Relaxed structures from a DFT study of an adlayer of atomic I on Si-terminated ZrSi2(021) (axes c < a < b)

They can include metastable forms and reference structures, such as a clean host or a free molecule. Learned potentials proposed many of the starting structures, and made any amorphous part.

A slab (ISi36Zr18), relaxed in rev-vdW-DF2 with the first 30 atoms held:
55
Lattice="9.9472 0 0 -3.7619 9.2084 0 0 0 25" pbc="T T F"
Si 2.498 0.55 6
Si 4.559 3.619 6
Si 6.621 6.689 6
Si 7.399 1.712 6.352
Si -0.487 4.781 6.352
Si 1.575 7.851 6.352
Zr 9.669 0.187 7.045
Zr 1.783 3.256 7.045
Zr 3.845 6.326 7.045
Zr 4.782 1.242 7.301
Zr 6.844 4.311 7.301
Zr -1.041 7.381 7.301
Si -0.833 2.787 7.994
Si 1.229 5.856 7.994
Si 3.291 8.926 7.994
Si 2.007 0.879 8.345
Si 4.068 3.949 8.345
Si 6.13 7.018 8.345
Si 5.917 2.707 9.291
Si -1.969 5.777 9.291
Si 0.093 8.846 9.291
Si 8.756 0.8 9.642
Si 0.871 3.869 9.642
Si 2.932 6.939 9.642
Zr 3.141 2.345 10.335
Zr 5.202 5.414 10.335
Zr -2.683 8.484 10.335
Zr 6.14 0.33 10.591
Zr 8.202 3.4 10.591
Zr 0.316 6.469 10.591
Si 0.506 1.876 11.271
Si 2.566 4.958 11.273
Si 4.64 8.031 11.271
Si 5.431 3.033 11.648
Si -2.47 6.127 11.657
Si -0.42 9.177 11.657
Si 7.247 1.813 12.592
Si -0.635 4.891 12.584
Si 1.418 7.947 12.584
Si 2.227 2.892 12.997
Si 4.35 6.053 12.997
Si -3.539 9.059 13.009
Zr 4.582 1.345 13.624
Zr 6.673 4.457 13.624
Zr -1.243 7.516 13.648
Zr -0.382 2.478 13.864
Zr 1.688 5.547 13.871
Zr 3.747 8.625 13.864
Si 4.017 3.983 14.291
Si 1.828 0.975 14.554
Si 5.974 7.148 14.554
Si 7.037 1.955 14.931
Si -0.851 5.016 14.921
Si 1.22 8.099 14.921
I 2.928 4.713 16.508

A slab (ISi36Zr18), relaxed in rev-vdW-DF2 with the first 30 atoms held:
55
Lattice="9.9472 0 0 -3.7619 9.2084 0 0 0 25" pbc="T T F"
Si 2.498 0.55 6
Si 4.559 3.619 6
Si 6.621 6.689 6
Si 7.399 1.712 6.352
Si -0.487 4.781 6.352
Si 1.575 7.851 6.352
Zr 9.669 0.187 7.045
Zr 1.783 3.256 7.045
Zr 3.845 6.326 7.045
Zr 4.782 1.242 7.301
Zr 6.844 4.311 7.301
Zr -1.041 7.381 7.301
Si -0.833 2.787 7.994
Si 1.229 5.856 7.994
Si 3.291 8.926 7.994
Si 2.007 0.879 8.345
Si 4.068 3.949 8.345
Si 6.13 7.018 8.345
Si 5.917 2.707 9.291
Si -1.969 5.777 9.291
Si 0.093 8.846 9.291
Si 8.756 0.8 9.642
Si 0.871 3.869 9.642
Si 2.932 6.939 9.642
Zr 3.141 2.345 10.335
Zr 5.202 5.414 10.335
Zr -2.683 8.484 10.335
Zr 6.14 0.33 10.591
Zr 8.202 3.4 10.591
Zr 0.316 6.469 10.591
Si 0.513 1.884 11.283
Si 2.577 4.95 11.271
Si 4.636 8.022 11.283
Si -2.476 6.135 11.647
Si -0.432 9.18 11.647
Si 5.409 3.048 11.669
Si -0.657 4.901 12.592
Si 1.4 7.964 12.591
Si 7.236 1.821 12.657
Si 2.251 2.96 12.991
Si 4.297 6.007 12.99
Si -3.577 9.084 12.971
Zr 4.494 1.367 13.615
Zr 6.619 4.531 13.616
Zr -1.269 7.534 13.639
Zr -0.384 2.49 13.874
Zr 1.662 5.566 13.862
Zr 3.734 8.623 13.874
Si 1.851 1.013 14.46
Si 3.86 4.091 14.548
Si 5.947 7.113 14.46
Si -0.87 5.034 14.928
Si 1.197 8.11 14.928
Si 6.628 2.23 15.009
I 8.542 0.945 16.306

A slab (I2Si36Zr18), relaxed in rev-vdW-DF2 with the first 30 atoms held:
56
Lattice="9.9472 0 0 -3.7619 9.2084 0 0 0 25" pbc="T T F"
Si 2.498 0.55 6
Si 4.559 3.619 6
Si 6.621 6.689 6
Si 7.399 1.712 6.352
Si -0.487 4.781 6.352
Si 1.575 7.851 6.352
Zr 9.669 0.187 7.045
Zr 1.783 3.256 7.045
Zr 3.845 6.326 7.045
Zr 4.782 1.242 7.301
Zr 6.844 4.311 7.301
Zr -1.041 7.381 7.301
Si -0.833 2.787 7.994
Si 1.229 5.856 7.994
Si 3.291 8.926 7.994
Si 2.007 0.879 8.345
Si 4.068 3.949 8.345
Si 6.13 7.018 8.345
Si 5.917 2.707 9.291
Si -1.969 5.777 9.291
Si 0.093 8.846 9.291
Si 8.756 0.8 9.642
Si 0.871 3.869 9.642
Si 2.932 6.939 9.642
Zr 3.141 2.345 10.335
Zr 5.202 5.414 10.335
Zr -2.683 8.484 10.335
Zr 6.14 0.33 10.591
Zr 8.202 3.4 10.591
Zr 0.316 6.469 10.591
Si 0.51 1.885 11.262
Si 2.559 4.953 11.266
Si 4.63 8.036 11.266
Si 5.439 3.015 11.643
Si -2.435 6.103 11.643
Si -0.398 9.176 11.648
Si 7.264 1.792 12.583
Si -0.612 4.876 12.583
Si 1.449 7.936 12.567
Si 2.246 2.872 12.994
Si 4.3 6.02 12.988
Si -3.51 9.112 12.994
Zr 4.6 1.328 13.627
Zr 6.688 4.416 13.611
Zr -1.189 7.517 13.627
Zr -0.373 2.477 13.852
Zr 1.694 5.532 13.869
Zr 3.766 8.617 13.869
Si 4.03 3.953 14.309
Si 6.112 7.052 14.309
Si 1.859 0.978 14.57
Si 7.049 1.961 14.921
Si -0.849 5.011 14.921
Si 1.234 8.08 14.905
I 2.837 4.57 16.512
I 5.089 7.923 16.512

A slab (I2Si36Zr18), relaxed in rev-vdW-DF2 with the first 30 atoms held:
56
Lattice="9.9472 0 0 -3.7619 9.2084 0 0 0 25" pbc="T T F"
Si 2.498 0.55 6
Si 4.559 3.619 6
Si 6.621 6.689 6
Si 7.399 1.712 6.352
Si -0.487 4.781 6.352
Si 1.575 7.851 6.352
Zr 9.669 0.187 7.045
Zr 1.783 3.256 7.045
Zr 3.845 6.326 7.045
Zr 4.782 1.242 7.301
Zr 6.844 4.311 7.301
Zr -1.041 7.381 7.301
Si -0.833 2.787 7.994
Si 1.229 5.856 7.994
Si 3.291 8.926 7.994
Si 2.007 0.879 8.345
Si 4.068 3.949 8.345
Si 6.13 7.018 8.345
Si 5.917 2.707 9.291
Si -1.969 5.777 9.291
Si 0.093 8.846 9.291
Si 8.756 0.8 9.642
Si 0.871 3.869 9.642
Si 2.932 6.939 9.642
Zr 3.141 2.345 10.335
Zr 5.202 5.414 10.335
Zr -2.683 8.484 10.335
Zr 6.14 0.33 10.591
Zr 8.202 3.4 10.591
Zr 0.316 6.469 10.591
Si 0.516 1.896 11.275
Si 2.564 4.944 11.275
Si 4.628 8.027 11.268
Si 5.401 3.02 11.638
Si -2.438 6.092 11.646
Si -0.391 9.205 11.638
Si 7.243 1.802 12.583
Si 1.432 7.961 12.583
Si -0.632 4.879 12.664
Si 2.273 2.928 12.984
Si 4.273 5.984 12.979
Si -3.562 9.128 12.979
Zr 4.577 1.38 13.645
Zr 6.577 4.397 13.584
Zr -1.222 7.596 13.584
Zr -0.373 2.483 13.881
Zr 1.684 5.546 13.881
Zr 3.744 8.621 13.868
Si 6.077 7.054 14.277
Si 1.857 0.963 14.485
Si 3.934 4.056 14.485
Si 7.041 1.973 14.918
Si 1.198 8.083 14.918
Si -1.257 5.298 15.021
I 0.671 4.004 16.317
I 5.002 7.776 16.508

A slab (I3Si36Zr18), relaxed in rev-vdW-DF2 with the first 30 atoms held:
57
Lattice="9.9472 0 0 -3.7619 9.2084 0 0 0 25" pbc="T T F"
Si 2.498 0.55 6
Si 4.559 3.619 6
Si 6.621 6.689 6
Si 7.399 1.712 6.352
Si -0.487 4.781 6.352
Si 1.575 7.851 6.352
Zr 9.669 0.187 7.045
Zr 1.783 3.256 7.045
Zr 3.845 6.326 7.045
Zr 4.782 1.242 7.301
Zr 6.844 4.311 7.301
Zr -1.041 7.381 7.301
Si -0.833 2.787 7.994
Si 1.229 5.856 7.994
Si 3.291 8.926 7.994
Si 2.007 0.879 8.345
Si 4.068 3.949 8.345
Si 6.13 7.018 8.345
Si 5.917 2.707 9.291
Si -1.969 5.777 9.291
Si 0.093 8.846 9.291
Si 8.756 0.8 9.642
Si 0.871 3.869 9.642
Si 2.932 6.939 9.642
Zr 3.141 2.345 10.335
Zr 5.202 5.414 10.335
Zr -2.683 8.484 10.335
Zr 6.14 0.33 10.591
Zr 8.202 3.4 10.591
Zr 0.316 6.469 10.591
Si 0.501 1.891 11.254
Si 2.563 4.96 11.254
Si 4.624 8.03 11.254
Si 5.46 3.014 11.637
Si -2.425 6.083 11.637
Si -0.363 9.153 11.637
Si 7.293 1.783 12.572
Si -0.592 4.852 12.572
Si 1.47 7.922 12.572
Si 2.258 2.937 12.975
Si 4.32 6.007 12.975
Si -3.566 9.076 12.975
Zr 4.649 1.332 13.615
Zr 6.711 4.401 13.615
Zr -1.174 7.47 13.615
Zr -0.355 2.466 13.855
Zr 1.707 5.535 13.855
Zr 3.768 8.605 13.854
Si 1.996 0.886 14.322
Si 4.058 3.956 14.322
Si 6.12 7.025 14.322
Si 7.06 1.939 14.914
Si -0.825 5.008 14.915
Si 1.237 8.078 14.914
I 0.852 1.652 16.502
I 2.916 4.725 16.502
I 4.977 7.792 16.502

A slab (I3Si36Zr18), relaxed in rev-vdW-DF2 with the first 30 atoms held:
57
Lattice="9.9472 0 0 -3.7619 9.2084 0 0 0 25" pbc="T T F"
Si 2.498 0.55 6
Si 4.559 3.619 6
Si 6.621 6.689 6
Si 7.399 1.712 6.352
Si -0.487 4.781 6.352
Si 1.575 7.851 6.352
Zr 9.669 0.187 7.045
Zr 1.783 3.256 7.045
Zr 3.845 6.326 7.045
Zr 4.782 1.242 7.301
Zr 6.844 4.311 7.301
Zr -1.041 7.381 7.301
Si -0.833 2.787 7.994
Si 1.229 5.856 7.994
Si 3.291 8.926 7.994
Si 2.007 0.879 8.345
Si 4.068 3.949 8.345
Si 6.13 7.018 8.345
Si 5.917 2.707 9.291
Si -1.969 5.777 9.291
Si 0.093 8.846 9.291
Si 8.756 0.8 9.642
Si 0.871 3.869 9.642
Si 2.932 6.939 9.642
Zr 3.141 2.345 10.335
Zr 5.202 5.414 10.335
Zr -2.683 8.484 10.335
Zr 6.14 0.33 10.591
Zr 8.202 3.4 10.591
Zr 0.316 6.469 10.591
Si 0.503 1.89 11.27
Si 2.59 4.972 11.287
Si 4.623 8.001 11.287
Si 5.444 3.077 11.636
Si 7.457 6.075 11.636
Si -0.371 9.158 11.631
Si 7.255 1.821 12.582
Si -0.642 4.873 12.583
Si 1.396 7.971 12.733
Si 2.2 2.969 12.939
Si -3.617 9.116 12.939
Si 4.343 5.992 13.002
Zr 4.585 1.475 13.557
Zr -1.332 7.476 13.558
Zr 6.645 4.445 13.694
Zr -0.403 2.498 13.895
Zr 1.692 5.545 13.893
Zr 3.753 8.614 13.893
Si 1.962 0.91 14.298
Si 3.873 3.99 14.486
Si 6.018 7.186 14.486
Si 6.992 1.912 14.918
Si -0.827 5.082 14.919
Si 0.639 8.479 15.116
I 2.644 7.132 16.288
I 0.866 1.648 16.509
I 5.806 4.996 16.585

A slab (I3Si36Zr18), relaxed in rev-vdW-DF2 with the first 30 atoms held:
57
Lattice="9.9472 0 0 -3.7619 9.2084 0 0 0 25" pbc="T T F"
Si 2.498 0.55 6
Si 4.559 3.619 6
Si 6.621 6.689 6
Si 7.399 1.712 6.352
Si -0.487 4.781 6.352
Si 1.575 7.851 6.352
Zr 9.669 0.187 7.045
Zr 1.783 3.256 7.045
Zr 3.845 6.326 7.045
Zr 4.782 1.242 7.301
Zr 6.844 4.311 7.301
Zr -1.041 7.381 7.301
Si -0.833 2.787 7.994
Si 1.229 5.856 7.994
Si 3.291 8.926 7.994
Si 2.007 0.879 8.345
Si 4.068 3.949 8.345
Si 6.13 7.018 8.345
Si 5.917 2.707 9.291
Si -1.969 5.777 9.291
Si 0.093 8.846 9.291
Si 8.756 0.8 9.642
Si 0.871 3.869 9.642
Si 2.932 6.939 9.642
Zr 3.141 2.345 10.335
Zr 5.202 5.414 10.335
Zr -2.683 8.484 10.335
Zr 6.14 0.33 10.591
Zr 8.202 3.4 10.591
Zr 0.316 6.469 10.591
Si 0.507 1.896 11.275
Si 2.575 4.952 11.259
Si 4.625 8.022 11.257
Si -2.436 6.075 11.644
Si 5.417 3.021 11.661
Si -0.364 9.181 11.655
Si 7.275 1.785 12.562
Si -0.609 4.851 12.593
Si 1.456 7.937 12.57
Si 2.314 2.969 13.02
Si 4.312 5.967 12.968
Si -3.573 9.091 12.998
Zr 6.662 4.398 13.618
Zr -1.18 7.478 13.619
Zr 4.635 1.372 13.698
Zr 3.772 8.608 13.846
Zr -0.373 2.476 13.91
Zr 1.704 5.541 13.857
Si 1.983 0.906 14.333
Si 6.098 7.021 14.309
Si 3.963 4.101 14.55
Si -0.845 5.046 14.93
Si 1.248 8.056 14.907
Si 7.073 1.901 14.956
I 0.966 1.785 16.528
I 4.893 7.646 16.5
I 5.143 1.717 16.873

A slab (I4Si36Zr18), relaxed in rev-vdW-DF2 with the first 30 atoms held:
58
Lattice="9.9472 0 0 -3.7619 9.2084 0 0 0 25" pbc="T T F"
Si 2.498 0.55 6
Si 4.559 3.619 6
Si 6.621 6.689 6
Si 7.399 1.712 6.352
Si -0.487 4.781 6.352
Si 1.575 7.851 6.352
Zr 9.669 0.187 7.045
Zr 1.783 3.256 7.045
Zr 3.845 6.326 7.045
Zr 4.782 1.242 7.301
Zr 6.844 4.311 7.301
Zr -1.041 7.381 7.301
Si -0.833 2.787 7.994
Si 1.229 5.856 7.994
Si 3.291 8.926 7.994
Si 2.007 0.879 8.345
Si 4.068 3.949 8.345
Si 6.13 7.018 8.345
Si 5.917 2.707 9.291
Si -1.969 5.777 9.291
Si 0.093 8.846 9.291
Si 8.756 0.8 9.642
Si 0.871 3.869 9.642
Si 2.932 6.939 9.642
Zr 3.141 2.345 10.335
Zr 5.202 5.414 10.335
Zr -2.683 8.484 10.335
Zr 6.14 0.33 10.591
Zr 8.202 3.4 10.591
Zr 0.316 6.469 10.591
Si 2.564 4.958 11.241
Si 0.505 1.896 11.26
Si 4.626 8.025 11.251
Si 5.473 3.011 11.64
Si -2.413 6.096 11.654
Si -0.374 9.141 11.651
Si -0.574 4.847 12.548
Si 7.307 1.784 12.585
Si 1.467 7.92 12.557
Si 2.262 2.928 12.982
Si 4.322 6.004 12.966
Si -3.558 9.073 12.993
Zr 4.663 1.321 13.62
Zr 6.721 4.401 13.613
Zr -1.174 7.464 13.696
Zr 1.714 5.522 13.83
Zr 3.772 8.604 13.848
Zr -0.355 2.473 13.898
Si 2.013 0.895 14.343
Si 4.068 3.949 14.317
Si 6.095 7.001 14.337
Si 7.038 1.942 14.929
Si -0.758 4.988 14.945
Si 1.276 8.059 14.896
I 0.863 1.617 16.524
I 2.911 4.712 16.486
I 4.912 7.809 16.483
I -1.205 6.761 16.924

A slab (I4Si36Zr18), relaxed in rev-vdW-DF2 with the first 30 atoms held:
58
Lattice="9.9472 0 0 -3.7619 9.2084 0 0 0 25" pbc="T T F"
Si 2.498 0.55 6
Si 4.559 3.619 6
Si 6.621 6.689 6
Si 7.399 1.712 6.352
Si -0.487 4.781 6.352
Si 1.575 7.851 6.352
Zr 9.669 0.187 7.045
Zr 1.783 3.256 7.045
Zr 3.845 6.326 7.045
Zr 4.782 1.242 7.301
Zr 6.844 4.311 7.301
Zr -1.041 7.381 7.301
Si -0.833 2.787 7.994
Si 1.229 5.856 7.994
Si 3.291 8.926 7.994
Si 2.007 0.879 8.345
Si 4.068 3.949 8.345
Si 6.13 7.018 8.345
Si 5.917 2.707 9.291
Si -1.969 5.777 9.291
Si 0.093 8.846 9.291
Si 8.756 0.8 9.642
Si 0.871 3.869 9.642
Si 2.932 6.939 9.642
Zr 3.141 2.345 10.335
Zr 5.202 5.414 10.335
Zr -2.683 8.484 10.335
Zr 6.14 0.33 10.591
Zr 8.202 3.4 10.591
Zr 0.316 6.469 10.591
Si 0.503 1.89 11.241
Si 2.56 4.955 11.259
Si 4.629 8.03 11.251
Si -0.355 9.142 11.639
Si 5.469 3.028 11.651
Si -2.432 6.067 11.654
Si -0.581 4.837 12.548
Si 7.295 1.785 12.556
Si 1.475 7.908 12.585
Si 2.269 2.939 12.982
Si 4.325 6.002 12.992
Si -3.562 9.076 12.967
Zr 4.665 1.323 13.62
Zr -1.17 7.462 13.613
Zr 6.717 4.402 13.697
Zr -0.339 2.465 13.83
Zr 3.77 8.601 13.85
Zr 1.699 5.532 13.897
Si 2.007 0.88 14.318
Si 4.056 3.938 14.343
Si 6.133 7.058 14.336
Si 7.094 1.909 14.894
Si -0.781 4.955 14.946
Si 1.225 8.096 14.928
I 0.864 1.664 16.488
I 2.953 4.732 16.524
I 4.941 7.848 16.485
I 7.344 4.69 16.915

A slab (I4Si36Zr18), relaxed in rev-vdW-DF2 with the first 30 atoms held:
58
Lattice="9.9472 0 0 -3.7619 9.2084 0 0 0 25" pbc="T T F"
Si 2.498 0.55 6
Si 4.559 3.619 6
Si 6.621 6.689 6
Si 7.399 1.712 6.352
Si -0.487 4.781 6.352
Si 1.575 7.851 6.352
Zr 9.669 0.187 7.045
Zr 1.783 3.256 7.045
Zr 3.845 6.326 7.045
Zr 4.782 1.242 7.301
Zr 6.844 4.311 7.301
Zr -1.041 7.381 7.301
Si -0.833 2.787 7.994
Si 1.229 5.856 7.994
Si 3.291 8.926 7.994
Si 2.007 0.879 8.345
Si 4.068 3.949 8.345
Si 6.13 7.018 8.345
Si 5.917 2.707 9.291
Si -1.969 5.777 9.291
Si 0.093 8.846 9.291
Si 8.756 0.8 9.642
Si 0.871 3.869 9.642
Si 2.932 6.939 9.642
Zr 3.141 2.345 10.335
Zr 5.202 5.414 10.335
Zr -2.683 8.484 10.335
Zr 6.14 0.33 10.591
Zr 8.202 3.4 10.591
Zr 0.316 6.469 10.591
Si 0.504 1.889 11.26
Si 2.564 4.963 11.25
Si 4.622 8.027 11.251
Si 5.464 3.007 11.64
Si -2.417 6.083 11.642
Si -0.358 9.148 11.648
Si 7.298 1.776 12.579
Si -0.585 4.849 12.577
Si 1.481 7.914 12.55
Si 2.262 2.933 12.987
Si 4.326 6.002 12.979
Si -3.558 9.075 12.987
Zr 4.655 1.329 13.612
Zr 6.72 4.393 13.618
Zr -1.168 7.466 13.615
Zr -0.352 2.463 13.875
Zr 1.716 5.552 13.862
Zr 3.758 8.59 13.864
Si 2.015 0.876 14.34
Si 4.065 3.954 14.332
Si 6.126 7.017 14.329
Si 7.054 1.932 14.922
Si -0.82 5.015 14.92
Si 1.301 8.035 14.998
I 0.852 1.653 16.499
I 2.913 4.726 16.495
I 4.98 7.785 16.495
I 0.627 8.507 17.425

A slab (I5Si36Zr18), relaxed in rev-vdW-DF2 with the first 30 atoms held:
59
Lattice="9.9472 0 0 -3.7619 9.2084 0 0 0 25" pbc="T T F"
Si 2.498 0.55 6
Si 4.559 3.619 6
Si 6.621 6.689 6
Si 7.399 1.712 6.352
Si -0.487 4.781 6.352
Si 1.575 7.851 6.352
Zr 9.669 0.187 7.045
Zr 1.783 3.256 7.045
Zr 3.845 6.326 7.045
Zr 4.782 1.242 7.301
Zr 6.844 4.311 7.301
Zr -1.041 7.381 7.301
Si -0.833 2.787 7.994
Si 1.229 5.856 7.994
Si 3.291 8.926 7.994
Si 2.007 0.879 8.345
Si 4.068 3.949 8.345
Si 6.13 7.018 8.345
Si 5.917 2.707 9.291
Si -1.969 5.777 9.291
Si 0.093 8.846 9.291
Si 8.756 0.8 9.642
Si 0.871 3.869 9.642
Si 2.932 6.939 9.642
Zr 3.141 2.345 10.335
Zr 5.202 5.414 10.335
Zr -2.683 8.484 10.335
Zr 6.14 0.33 10.591
Zr 8.202 3.4 10.591
Zr 0.316 6.469 10.591
Si 0.505 1.883 11.238
Si 4.633 8.028 11.238
Si 2.56 4.962 11.26
Si 5.458 3.015 11.664
Si -2.423 6.068 11.657
Si -0.348 9.156 11.657
Si 7.294 1.782 12.54
Si -0.573 4.831 12.557
Si 1.496 7.911 12.557
Si 2.268 2.929 12.994
Si 4.332 6.001 12.994
Si -3.554 9.069 12.956
Zr -1.154 7.457 13.614
Zr 4.664 1.327 13.695
Zr 6.721 4.389 13.695
Zr -0.338 2.457 13.822
Zr 3.783 8.592 13.822
Zr 1.694 5.544 13.953
Si 1.98 0.855 14.331
Si 4.062 3.953 14.34
Si 6.142 7.052 14.331
Si 7.129 1.893 14.877
Si -0.788 4.941 14.948
Si 1.313 8.07 14.948
I 0.795 1.677 16.471
I 2.966 4.687 16.541
I 4.932 7.837 16.471
I 4.623 0.655 16.901
I 7.328 4.682 16.901

A slab (I5Si36Zr18), relaxed in rev-vdW-DF2 with the first 30 atoms held:
59
Lattice="9.9472 0 0 -3.7619 9.2084 0 0 0 25" pbc="T T F"
Si 2.498 0.55 6
Si 4.559 3.619 6
Si 6.621 6.689 6
Si 7.399 1.712 6.352
Si -0.487 4.781 6.352
Si 1.575 7.851 6.352
Zr 9.669 0.187 7.045
Zr 1.783 3.256 7.045
Zr 3.845 6.326 7.045
Zr 4.782 1.242 7.301
Zr 6.844 4.311 7.301
Zr -1.041 7.381 7.301
Si -0.833 2.787 7.994
Si 1.229 5.856 7.994
Si 3.291 8.926 7.994
Si 2.007 0.879 8.345
Si 4.068 3.949 8.345
Si 6.13 7.018 8.345
Si 5.917 2.707 9.291
Si -1.969 5.777 9.291
Si 0.093 8.846 9.291
Si 8.756 0.8 9.642
Si 0.871 3.869 9.642
Si 2.932 6.939 9.642
Zr 3.141 2.345 10.335
Zr 5.202 5.414 10.335
Zr -2.683 8.484 10.335
Zr 6.14 0.33 10.591
Zr 8.202 3.4 10.591
Zr 0.316 6.469 10.591
Si 2.57 4.956 11.248
Si 4.627 8.027 11.244
Si 0.501 1.893 11.253
Si 5.474 3.008 11.652
Si -2.41 6.087 11.658
Si -0.366 9.143 11.656
Si 7.318 1.77 12.556
Si -0.564 4.848 12.558
Si 1.472 7.915 12.564
Si 2.276 2.931 12.99
Si 4.328 5.987 12.975
Si -3.555 9.065 12.993
Zr 4.665 1.314 13.622
Zr 6.732 4.392 13.613
Zr -1.164 7.461 13.695
Zr 1.72 5.52 13.844
Zr -0.363 2.46 13.91
Zr 3.782 8.612 13.852
Si 2.012 0.888 14.336
Si 4.086 3.938 14.345
Si 6.099 6.998 14.335
Si 1.281 8.065 14.903
Si 7.13 1.875 14.99
Si -0.757 4.98 14.954
I 0.876 1.609 16.518
I 2.888 4.729 16.486
I 4.915 7.806 16.479
I -1.218 6.754 16.907
I 6.258 2.258 17.368

A slab (I5Si36Zr18), relaxed in rev-vdW-DF2 with the first 30 atoms held:
59
Lattice="9.9472 0 0 -3.7619 9.2084 0 0 0 25" pbc="T T F"
Si 2.498 0.55 6
Si 4.559 3.619 6
Si 6.621 6.689 6
Si 7.399 1.712 6.352
Si -0.487 4.781 6.352
Si 1.575 7.851 6.352
Zr 9.669 0.187 7.045
Zr 1.783 3.256 7.045
Zr 3.845 6.326 7.045
Zr 4.782 1.242 7.301
Zr 6.844 4.311 7.301
Zr -1.041 7.381 7.301
Si -0.833 2.787 7.994
Si 1.229 5.856 7.994
Si 3.291 8.926 7.994
Si 2.007 0.879 8.345
Si 4.068 3.949 8.345
Si 6.13 7.018 8.345
Si 5.917 2.707 9.291
Si -1.969 5.777 9.291
Si 0.093 8.846 9.291
Si 8.756 0.8 9.642
Si 0.871 3.869 9.642
Si 2.932 6.939 9.642
Zr 3.141 2.345 10.335
Zr 5.202 5.414 10.335
Zr -2.683 8.484 10.335
Zr 6.14 0.33 10.591
Zr 8.202 3.4 10.591
Zr 0.316 6.469 10.591
Si 0.509 1.889 11.238
Si 2.567 4.953 11.238
Si 4.622 8.031 11.259
Si 5.476 3.017 11.657
Si -2.427 6.085 11.665
Si -0.361 9.137 11.657
Si -0.591 4.851 12.541
Si 7.32 1.772 12.557
Si 1.49 7.9 12.557
Si 2.269 2.93 12.956
Si 4.33 5.998 12.993
Si -3.553 9.07 12.993
Zr 4.67 1.317 13.614
Zr 6.726 4.396 13.695
Zr -1.164 7.458 13.696
Zr -0.34 2.453 13.822
Zr 1.724 5.526 13.822
Zr 3.756 8.613 13.951
Si 2.018 0.913 14.331
Si 4.041 3.924 14.331
Si 6.123 7.022 14.34
Si 7.138 1.929 14.949
Si -0.756 4.962 14.877
Si 1.275 8.01 14.949
I 0.807 1.697 16.471
I 2.855 4.746 16.471
I 5.026 7.757 16.541
I 6.681 3.718 16.899
I -0.553 7.753 16.901

A slab (I6Si36Zr18), relaxed in rev-vdW-DF2 with the first 30 atoms held:
60
Lattice="9.9472 0 0 -3.7619 9.2084 0 0 0 25" pbc="T T F"
Si 2.498 0.55 6
Si 4.559 3.619 6
Si 6.621 6.689 6
Si 7.399 1.712 6.352
Si -0.487 4.781 6.352
Si 1.575 7.851 6.352
Zr 9.669 0.187 7.045
Zr 1.783 3.256 7.045
Zr 3.845 6.326 7.045
Zr 4.782 1.242 7.301
Zr 6.844 4.311 7.301
Zr -1.041 7.381 7.301
Si -0.833 2.787 7.994
Si 1.229 5.856 7.994
Si 3.291 8.926 7.994
Si 2.007 0.879 8.345
Si 4.068 3.949 8.345
Si 6.13 7.018 8.345
Si 5.917 2.707 9.291
Si -1.969 5.777 9.291
Si 0.093 8.846 9.291
Si 8.756 0.8 9.642
Si 0.871 3.869 9.642
Si 2.932 6.939 9.642
Zr 3.141 2.345 10.335
Zr 5.202 5.414 10.335
Zr -2.683 8.484 10.335
Zr 6.14 0.33 10.591
Zr 8.202 3.4 10.591
Zr 0.316 6.469 10.591
Si 0.503 1.89 11.24
Si 2.565 4.959 11.24
Si 4.626 8.028 11.24
Si 5.46 3.013 11.661
Si -2.425 6.082 11.661
Si -0.363 9.152 11.661
Si 7.294 1.781 12.558
Si -0.592 4.85 12.559
Si 1.47 7.92 12.558
Si 2.266 2.933 12.973
Si 4.328 6.003 12.973
Si -3.558 9.072 12.973
Zr 4.659 1.325 13.704
Zr 6.721 4.394 13.705
Zr -1.164 7.464 13.704
Zr -0.338 2.455 13.843
Zr 1.724 5.524 13.843
Zr 3.785 8.594 13.843
Si 1.987 0.895 14.328
Si 4.048 3.964 14.328
Si 6.11 7.034 14.328
Si 7.123 1.894 14.932
Si -0.763 4.964 14.933
Si 1.299 8.033 14.932
I 0.825 1.685 16.481
I 2.886 4.754 16.481
I 4.948 7.824 16.481
I 4.841 1.248 16.794
I 6.902 4.317 16.794
I -0.984 7.387 16.795

A slab (I6Si36Zr18), relaxed in rev-vdW-DF2 with the first 30 atoms held:
60
Lattice="9.9472 0 0 -3.7619 9.2084 0 0 0 25" pbc="T T F"
Si 2.498 0.55 6
Si 4.559 3.619 6
Si 6.621 6.689 6
Si 7.399 1.712 6.352
Si -0.487 4.781 6.352
Si 1.575 7.851 6.352
Zr 9.669 0.187 7.045
Zr 1.783 3.256 7.045
Zr 3.845 6.326 7.045
Zr 4.782 1.242 7.301
Zr 6.844 4.311 7.301
Zr -1.041 7.381 7.301
Si -0.833 2.787 7.994
Si 1.229 5.856 7.994
Si 3.291 8.926 7.994
Si 2.007 0.879 8.345
Si 4.068 3.949 8.345
Si 6.13 7.018 8.345
Si 5.917 2.707 9.291
Si -1.969 5.777 9.291
Si 0.093 8.846 9.291
Si 8.756 0.8 9.642
Si 0.871 3.869 9.642
Si 2.932 6.939 9.642
Zr 3.141 2.345 10.335
Zr 5.202 5.414 10.335
Zr -2.683 8.484 10.335
Zr 6.14 0.33 10.591
Zr 8.202 3.4 10.591
Zr 0.316 6.469 10.591
Si 0.503 1.889 11.24
Si 2.565 4.959 11.24
Si 4.627 8.028 11.24
Si 5.461 3.013 11.662
Si -2.424 6.083 11.662
Si -0.363 9.152 11.662
Si 7.296 1.781 12.558
Si -0.589 4.85 12.558
Si 1.472 7.92 12.558
Si 2.267 2.932 12.973
Si 4.329 6.001 12.973
Si -3.557 9.071 12.973
Zr 4.661 1.323 13.705
Zr 6.723 4.393 13.705
Zr -1.162 7.462 13.705
Zr -0.337 2.454 13.843
Zr 1.725 5.523 13.843
Zr 3.787 8.592 13.843
Si 1.988 0.892 14.327
Si 4.05 3.961 14.327
Si 6.112 7.031 14.327
Si 7.128 1.894 14.932
Si -0.758 4.964 14.932
Si 1.304 8.033 14.932
I 0.822 1.675 16.48
I 2.883 4.745 16.48
I 4.945 7.814 16.48
I 4.82 1.217 16.793
I 6.881 4.287 16.793
I -1.004 7.356 16.793
